Relaxed structures from a DFT study of these cases:
- bulk wurtzite Al0.67Sc0.33N; ordered alloy with zigzag chains of the rarer cation, stress-free
- bulk fcc Al; stress-free
- a shorted capacitor of wurtzite Al0.67Sc0.33N (0001) between Al(001) electrodes; 8 cation planes thick, ordered alloy with zigzag chains of the rarer cation, fcc Al strained to fit the film, abrupt single-domain model

They can include metastable forms, forms that only their symmetry keeps from distorting, and reference structures, such as a clean host or a free molecule. Many lattices were held, and may come from another functional. Learned potentials proposed many of the starting structures, and made any amorphous part.

A periodic stack of film and electrode (98 Al, 72 N and 24 Sc atoms), relaxed in r2SCAN+rVV10 with its third lattice vector free:
194
Lattice="5.6364 0 0 -2.8182 14.7152 0 -0.67 3.9457 30.4196" pbc="T T T"
N 2.815 8.06 1.738
N 2.811 11.568 1.738
N 2.91 1.826 1.836
N 0.094 3.09 1.837
N 0.022 6.674 1.808
N -0.226 9.815 1.833
N 0.019 12.957 1.808
N 2.637 4.935 2.031
N 2.636 14.694 2.034
Sc -0.902 4.877 2.344
Al -1.027 8.155 2.345
Sc 1.828 9.814 2.308
Al -1.03 11.476 2.344
Sc -0.905 14.754 2.343
Al 4.671 1.673 2.449
Al 1.807 6.614 2.414
Al 1.804 13.014 2.414
Al 1.854 3.242 2.452
N -1.093 8.051 4.241
N -1.095 11.58 4.24
N 4.58 1.78 4.32
N 1.762 3.136 4.321
N 1.733 6.714 4.282
N 1.73 12.914 4.282
N -0.833 4.907 4.488
N 1.942 9.814 4.453
N -0.833 14.722 4.487
Sc 2.708 4.932 4.811
Sc -0.136 9.817 4.832
Sc 2.706 14.697 4.807
Al 2.798 1.686 4.922
Al -0.021 3.227 4.923
Al -0.047 6.61 4.88
Al 2.773 8.151 4.886
Al 2.771 11.48 4.886
Al -0.049 13.021 4.881
N 2.86 1.782 6.795
N 0.042 3.13 6.795
N 0.034 6.706 6.761
N 2.855 8.043 6.765
N 2.853 11.586 6.764
N 0.031 12.923 6.761
N 2.625 4.918 6.961
N -0.202 9.816 6.966
N 2.622 14.709 6.957
Sc 4.714 4.917 7.3
Sc 1.886 9.816 7.315
Sc -0.926 14.711 7.3
Al 4.641 1.677 7.391
Al 1.823 3.233 7.392
Al 1.813 6.598 7.378
Al -1.008 8.137 7.39
Al -1.01 11.493 7.39
Al 1.81 13.031 7.379
N 4.565 1.775 9.266
N 1.746 3.133 9.268
N 1.736 6.694 9.255
N -1.081 8.036 9.262
N -1.085 11.594 9.263
N 1.734 12.933 9.255
N -0.848 4.91 9.457
N 1.965 9.816 9.464
N -0.849 14.715 9.455
Sc 2.699 4.913 9.802
Sc -0.126 9.817 9.811
Sc 2.698 14.709 9.806
Al 2.784 1.683 9.871
Al -0.037 3.223 9.871
Al -0.039 6.594 9.873
Al 2.777 8.131 9.873
Al 2.776 11.5 9.882
Al -0.04 13.032 9.878
N 2.861 1.785 11.743
N 0.04 3.119 11.746
N 0.041 6.696 11.746
N 2.861 8.027 11.742
N 2.858 11.606 11.754
N 0.041 12.927 11.751
N 2.621 4.908 11.965
N -0.201 9.819 11.966
N 2.619 14.711 11.964
Sc 4.726 4.906 12.267
Sc 1.906 9.816 12.267
Sc -0.913 14.715 12.272
Al 4.63 1.685 12.37
Al 1.813 3.211 12.363
Al 1.814 6.601 12.365
Al -1.007 8.128 12.369
Al -1.011 11.507 12.387
Al 1.806 13.028 12.39
N 1.732 3.103 14.24
N 1.734 6.711 14.24
N -1.085 8.023 14.244
N 1.731 16.505 14.247
N -1.091 11.616 14.268
N 1.725 12.921 14.271
N -0.829 4.907 14.414
N 1.999 9.818 14.393
N -0.824 14.716 14.401
Sc 2.7 4.906 14.694
Sc -0.095 9.819 14.715
Sc 2.722 14.714 14.731
Al -0.04 6.589 14.846
Al -0.042 3.224 14.85
Al 2.777 8.148 14.861
Al 2.77 11.483 14.888
Al -0.05 13.052 14.896
Al -0.043 16.383 14.866
N 0.014 3.129 16.739
N 0.02 6.683 16.732
N 2.604 4.904 16.81
N 2.842 8.035 16.75
N -0.182 9.806 16.814
N 2.824 11.585 16.791
N 0.001 12.95 16.8
N 2.631 14.72 16.836
N 0.024 16.498 16.758
Al 1.8 3.259 17.335
Sc 4.671 4.909 17.252
Al 1.805 6.555 17.317
Al -0.985 8.167 17.311
Al -0.999 11.438 17.346
Al 1.829 16.364 17.325
Sc 1.852 9.797 17.407
Al 1.813 13.084 17.357
Sc -0.967 14.747 17.427
Al 1.124 4.915 19.886
Al 1.126 7.84 19.92
Al -1.688 16.677 19.933
Al 3.968 7.864 19.963
Al -1.703 10.852 20.012
Al 1.109 13.753 20.049
Al 1.15 16.679 20.024
Al 3.977 4.93 20.097
Al 1.098 10.887 20.091
Al -1.713 13.739 20.138
Al -0.214 3.461 21.898
Al 2.54 3.46 21.909
Al -0.223 6.407 21.916
Al 2.555 6.402 21.919
Al -0.282 9.301 21.907
Al 2.558 9.281 21.899
Al -0.28 12.293 22.038
Al 2.551 12.281 22.041
Al -0.276 15.243 22.019
Al 2.549 15.238 22.006
Al 1.148 10.689 23.846
Al 1.155 16.826 23.842
Al 3.977 4.94 23.894
Al 1.165 4.981 23.92
Al 1.165 7.85 23.917
Al 3.961 7.8 23.913
Al -1.681 10.713 23.911
Al -1.674 16.785 23.923
Al 1.138 13.769 23.97
Al -1.665 13.761 24.136
Al -0.172 12.02 25.816
Al 2.452 12.084 25.826
Al 2.453 15.417 25.825
Al -0.176 15.517 25.832
Al -0.252 3.52 25.87
Al 2.557 3.594 25.906
Al -0.229 6.368 25.897
Al 2.588 6.426 25.923
Al -0.26 9.211 25.864
Al 2.568 9.262 25.92
Al -1.587 13.761 27.075
Al 1.209 13.768 27.735
Al 1.047 10.474 27.822
Al 1.097 17.043 27.819
Al 4.01 5.298 27.888
Al 1.16 7.508 27.875
Al -1.758 11.267 27.873
Al -1.777 16.25 27.879
Al 1.137 4.308 28.036
Al 4.03 8.507 28.04
N 1.133 7.123 29.748
N 1.024 10.647 29.698
N -1.797 11.848 29.69
N 1.305 13.76 29.705
N -1.797 15.676 29.696
N 1.019 16.872 29.695
N 3.947 5.686 29.76
N 1.333 4.052 29.989
N -1.485 8.757 29.993
Sc -0.84 13.762 30.016
Sc 2.065 8.91 30.301
Al 2.07 12.094 30.271
Al 2.067 15.428 30.272
Sc 2.062 18.61 30.299
Al 2.178 5.692 30.388
Al -0.639 7.114 30.389
Al -0.717 10.476 30.365
Al -0.718 17.049 30.365
